Relaxed structures: Nb4WSe10

One point defect at a time was put into Nb4WSe10: Se vacancy (site 3 of 10); Se vacancy (site 6 of 10); Nb vacancy (site 4 of 4). The perfect cell has 45 atoms. Its lattice was held, and the atoms relaxed.

Nb4WSe10 (Cm), relaxed in r2SCAN+rVV10:
{"group": "Cm", "cell": {"a": 5.943, "b": 3.431, "c": 32.173, "beta": 93.53}, "sites": [["Nb", "2a", 0.197, 0, 0.5918], ["Nb", "2a", 0.2969, 0.5, 0.3913], ["Nb", "2a", 0.3969, 0, 0.1908], ["Nb", "2a", 0.4971, 0.5, 0.9903], ["Se", "2a", 0.0463, 0, 0.1388], ["Se", "2a", 0.0809, 0, 0.243], ["Se", "2a", 0.1465, 0.5, 0.9383], ["Se", "2a", 0.1811, 0.5, 0.0425], ["Se", "2a", 0.2472, 0, 0.741], ["Se", "2a", 0.2808, 0, 0.8418], ["Se", "2a", 0.3464, 0.5, 0.5398], ["Se", "2a", 0.381, 0.5, 0.644], ["Se", "2a", 0.4463, 0, 0.3393], ["Se", "2a", 0.4809, 0, 0.4435], ["W", "2a", 0.0973, 0.5, 0.7913]]}

Nb4WSe10 (started in Cm), relaxed in rVV10 (doubtful: it relaxed to a cell whose proportions differ from the given one's by over 8%):
{"group": "R3m", "cell": {"a": 3.476, "c": 96.555}, "sites": [["Nb", "3a", 0, 0, 0.0032], ["Nb", "3a", 0, 0, 0.2029], ["Nb", "3a", 0, 0, 0.6031], ["Nb", "3a", 0, 0, 0.8027], ["Se", "3a", 0, 0, 0.1184], ["Se", "3a", 0, 0, 0.1537], ["Se", "3a", 0, 0, 0.3189], ["Se", "3a", 0, 0, 0.3542], ["Se", "3a", 0, 0, 0.5185], ["Se", "3a", 0, 0, 0.5538], ["Se", "3a", 0, 0, 0.7192], ["Se", "3a", 0, 0, 0.7533], ["Se", "3a", 0, 0, 0.9187], ["Se", "3a", 0, 0, 0.954], ["W", "3a", 0, 0, 0.4029]]}

A neutral Se vacancy (site 3 of 10) in Nb4WSe10 (Cm), 45-atom cell, relaxed in r2SCAN+rVV10:
44
Lattice="5.1471 -2.9717 0 5.1471 2.9717 0 -1.7157 0.9906 32.1115" pbc="T T T"
Nb -0.001 0.007 0.331
Nb 3.425 -0.003 0.331
Nb 6.868 -0.003 0.331
Se 5.147 -0.985 2.002
Se 3.436 1.979 2.002
Se 6.857 1.979 2.002
Se 3.432 -1.982 5.067
Se 1.716 0.99 5.067
Se 5.148 0.99 5.221
W 5.148 -1.051 6.715
W 1.769 -0.961 6.715
W 3.38 2.011 6.715
Se 3.432 -1.981 8.347
Se 1.716 0.99 8.347
Se 3.434 0.002 11.394
Se 6.86 0.001 11.394
Se 5.147 2.969 11.394
Nb 3.431 -1.981 13.072
Nb 1.715 0.99 13.072
Nb 5.147 0.99 13.076
Se 0 0.001 14.741
Se 3.431 0 14.741
Se 6.864 0 14.741
Se 1.716 -0.991 17.853
Se 5.147 -0.991 17.853
Se 3.432 1.981 17.853
Nb 0 0 19.53
Nb 3.432 0 19.53
Nb 6.863 0 19.53
Se 1.716 -0.991 21.201
Se 5.147 -0.991 21.201
Se 3.432 1.981 21.201
Se 3.431 -1.981 24.312
Se 1.715 0.991 24.312
Se 5.147 0.991 24.312
Nb 1.715 -0.991 25.99
Nb 5.147 -0.99 25.99
Nb 3.431 1.981 25.99
Se 3.431 -1.981 27.66
Se 1.715 0.991 27.66
Se 5.147 0.991 27.66
Se 3.431 0.003 30.767
Se 6.864 -0.001 30.767
Se 5.144 2.971 30.767

A neutral Se vacancy (site 3 of 10) in Nb4WSe10 (Cm), 45-atom cell, relaxed in rVV10 (doubtful: it relaxed to a cell whose proportions differ from the given one's by over 8%):
44
Lattice="5.2139 -3.0103 0 5.2139 3.0103 0 -1.738 1.0034 32.1851" pbc="T T T"
Nb -0.001 0.005 0.33
Nb 3.472 -0.002 0.33
Nb 6.955 -0.002 0.33
Se 5.213 -0.998 2.032
Se 3.48 2.005 2.032
Se 6.947 2.005 2.032
Se 3.477 -2.007 5.054
Se 1.739 1.003 5.054
Se 5.215 1.003 5.208
W 5.215 -1.065 6.735
W 1.791 -0.974 6.735
W 3.424 2.037 6.735
Se 3.477 -2.007 8.402
Se 1.739 1.003 8.402
Se 3.48 0.002 11.391
Se 6.949 0.001 11.391
Se 5.215 3.006 11.391
Nb 3.477 -2.007 13.101
Nb 1.738 1.003 13.101
Nb 5.215 1.003 13.106
Se 0.001 0 14.8
Se 3.476 -0.001 14.8
Se 6.953 -0.001 14.8
Se 1.738 -1.004 17.868
Se 5.214 -1.003 17.868
Se 3.476 2.007 17.868
Nb 0 0 19.576
Nb 3.476 0 19.576
Nb 6.952 0 19.576
Se 1.738 -1.003 21.277
Se 5.214 -1.004 21.277
Se 3.476 2.007 21.277
Se 3.475 -2.006 24.342
Se 1.737 1.004 24.342
Se 5.213 1.004 24.342
Nb 1.737 -1.003 26.05
Nb 5.213 -1.003 26.05
Nb 3.475 2.007 26.05
Se 3.475 -2.006 27.751
Se 1.737 1.004 27.751
Se 5.213 1.004 27.751
Se 3.475 0.002 30.81
Se 6.952 0 30.81
Se 5.212 3.01 30.81

A neutral Se vacancy (site 6 of 10) in Nb4WSe10 (Cm), 45-atom cell, relaxed in r2SCAN+rVV10:
44
Lattice="5.1471 -2.9717 0 5.1471 2.9717 0 -1.7157 0.9906 32.1115" pbc="T T T"
Nb -0.002 0.001 0.316
Nb 3.43 0 0.316
Nb 6.862 0.001 0.316
Se 1.714 -0.99 1.986
Se 5.146 -0.99 1.986
Se 3.43 1.982 1.986
Se 3.432 -1.981 5.078
Se 1.716 0.991 5.078
Se 5.147 0.99 5.078
W 1.716 -0.991 6.697
W 5.147 -0.991 6.697
W 3.432 1.981 6.697
Se 3.432 -1.981 8.314
Se 1.716 0.99 8.314
Se 5.148 0.99 8.314
Se 0.002 -0.001 11.43
Se 3.431 -0.001 11.43
Se 6.864 0.001 11.43
Nb 3.438 -1.985 13.103
Nb 1.717 0.997 13.103
Nb 5.142 0.986 13.103
Se 0.006 -0.004 14.776
Se 3.427 -0.004 14.776
Se 6.864 0.005 14.776
Se 5.146 -0.991 17.842
Se 3.431 1.982 17.842
Nb 6.862 -0.293 19.61
Nb -0.25 0.144 19.611
Nb 3.684 0.147 19.61
Se 1.718 -0.992 20.631
Se 5.147 -0.992 21.371
Se 3.433 1.982 21.371
Se 3.426 -1.978 24.328
Se 1.715 0.986 24.327
Se 5.151 0.993 24.327
Nb 1.715 -0.99 26.013
Nb 5.147 -0.99 26.005
Nb 3.431 1.981 26.005
Se 3.433 -1.982 27.673
Se 1.715 0.993 27.673
Se 5.145 0.99 27.673
Se -0.001 0.001 30.752
Se 3.43 0.001 30.752
Se 6.861 0.001 30.752

A neutral Se vacancy (site 6 of 10) in Nb4WSe10 (Cm), 45-atom cell, relaxed in rVV10 (doubtful: it relaxed to a cell whose proportions differ from the given one's by over 8%):
44
Lattice="5.2139 -3.0103 0 5.2139 3.0103 0 -1.738 1.0034 32.1851" pbc="T T T"
Nb -0.001 0.001 0.324
Nb 3.475 0 0.324
Nb 6.951 0.001 0.324
Se 1.737 -1.003 2.023
Se 5.213 -1.003 2.023
Se 3.475 2.008 2.023
Se 3.476 -2.007 5.07
Se 1.738 1.003 5.07
Se 5.214 1.003 5.07
W 1.738 -1.004 6.72
W 5.214 -1.004 6.721
W 3.476 2.007 6.721
Se 3.476 -2.007 8.37
Se 1.738 1.003 8.37
Se 5.215 1.003 8.37
Se 0.002 -0.001 11.431
Se 3.476 -0.001 11.431
Se 6.953 0 11.431
Nb 3.483 -2.011 13.135
Nb 1.739 1.009 13.135
Nb 5.21 1 13.135
Se 0.008 -0.005 14.837
Se 3.471 -0.005 14.837
Se 6.953 0.007 14.837
Se 5.214 -1.004 17.827
Se 3.476 2.007 17.827
Nb 6.952 -0.333 19.639
Nb -0.289 0.167 19.639
Nb 3.765 0.166 19.639
Se 1.738 -1.003 20.596
Se 5.214 -1.003 21.448
Se 3.476 2.007 21.448
Se 3.47 -2.003 24.36
Se 1.737 0.997 24.36
Se 5.219 1.007 24.36
Nb 1.737 -1.003 26.079
Nb 5.213 -1.003 26.069
Nb 3.475 2.007 26.069
Se 3.477 -2.008 27.767
Se 1.737 1.006 27.767
Se 5.211 1.003 27.767
Se -0.001 0.001 30.803
Se 3.475 0.001 30.803
Se 6.951 0.001 30.803

A neutral Nb vacancy (site 4 of 4) in Nb4WSe10 (Cm), 45-atom cell, relaxed in r2SCAN+rVV10:
44
Lattice="5.1471 -2.9717 0 5.1471 2.9717 0 -1.7157 0.9906 32.1115" pbc="T T T"
Nb -0.003 0.002 0.285
Nb 3.428 0.002 0.285
Nb 6.86 0.002 0.285
Se 1.713 -0.989 1.957
Se 5.144 -0.989 1.957
Se 3.428 1.983 1.957
Se 3.434 -1.983 5.111
Se 1.718 0.989 5.111
Se 5.15 0.989 5.111
W 1.718 -0.992 6.731
W 5.15 -0.992 6.731
W 3.434 1.98 6.731
Se 3.434 -1.983 8.349
Se 1.718 0.989 8.349
Se 5.15 0.989 8.349
Se 0.006 -0.003 11.509
Se 3.438 -0.004 11.506
Se 6.869 -0.004 11.506
Nb 3.437 -1.984 13.192
Nb 1.722 0.987 13.192
Nb 5.153 0.987 13.192
Se 0.005 -0.003 14.854
Se 3.437 -0.003 14.856
Se 6.868 -0.004 14.856
Se 1.712 -0.989 17.906
Se 5.143 -0.979 17.9
Se 3.419 1.979 17.9
Nb 3.429 -0.001 19.55
Nb 6.862 0.002 19.55
Se 1.721 -0.994 21.165
Se 5.15 -1 21.152
Se 3.441 1.983 21.152
Se 3.424 -1.977 24.232
Se 1.713 0.995 24.232
Se 5.142 0.991 24.232
Nb 1.708 -0.986 25.906
Nb 5.142 -0.99 25.907
Nb 3.428 1.986 25.907
Se 3.425 -1.977 27.581
Se 1.711 0.994 27.581
Se 5.142 0.992 27.581
Se -0.003 0.002 30.721
Se 3.428 0.002 30.721
Se 6.86 0.002 30.721

A neutral Nb vacancy (site 4 of 4) in Nb4WSe10 (Cm), 45-atom cell, relaxed in rVV10 (doubtful: it relaxed to a cell whose proportions differ from the given one's by over 8%):
44
Lattice="5.2139 -3.0103 0 5.2139 3.0103 0 -1.738 1.0034 32.1851" pbc="T T T"
Nb -0.003 0.002 0.29
Nb 3.473 0.002 0.29
Nb 6.949 0.002 0.29
Se 1.735 -1.002 1.993
Se 5.211 -1.002 1.993
Se 3.473 2.009 1.993
Se 3.479 -2.008 5.095
Se 1.741 1.002 5.095
Se 5.217 1.002 5.095
W 1.741 -1.005 6.749
W 5.217 -1.005 6.749
W 3.479 2.005 6.749
Se 3.479 -2.008 8.398
Se 1.741 1.002 8.398
Se 5.217 1.002 8.398
Se 0.006 -0.004 11.501
Se 3.482 -0.004 11.498
Se 6.958 -0.004 11.498
Nb 3.482 -2.01 13.215
Nb 1.744 1 13.215
Nb 5.22 1 13.215
Se 0.005 -0.003 14.907
Se 3.481 -0.003 14.909
Se 6.957 -0.003 14.909
Se 1.717 -0.992 17.928
Se 5.206 -0.995 17.911
Se 3.465 2.01 17.911
Nb 3.476 -0.002 19.597
Nb 6.953 0.001 19.597
Se 1.751 -1.011 21.242
Se 5.224 -1.026 21.219
Se 3.501 2.009 21.219
Se 3.468 -2.002 24.263
Se 1.735 1.009 24.263
Se 5.208 1.003 24.263
Nb 1.73 -0.999 25.97
Nb 5.208 -1.001 25.971
Nb 3.471 2.011 25.971
Se 3.468 -2.002 27.674
Se 1.732 1.008 27.674
Se 5.207 1.006 27.674
Se -0.003 0.002 30.768
Se 3.473 0.002 30.768
Se 6.949 0.002 30.768
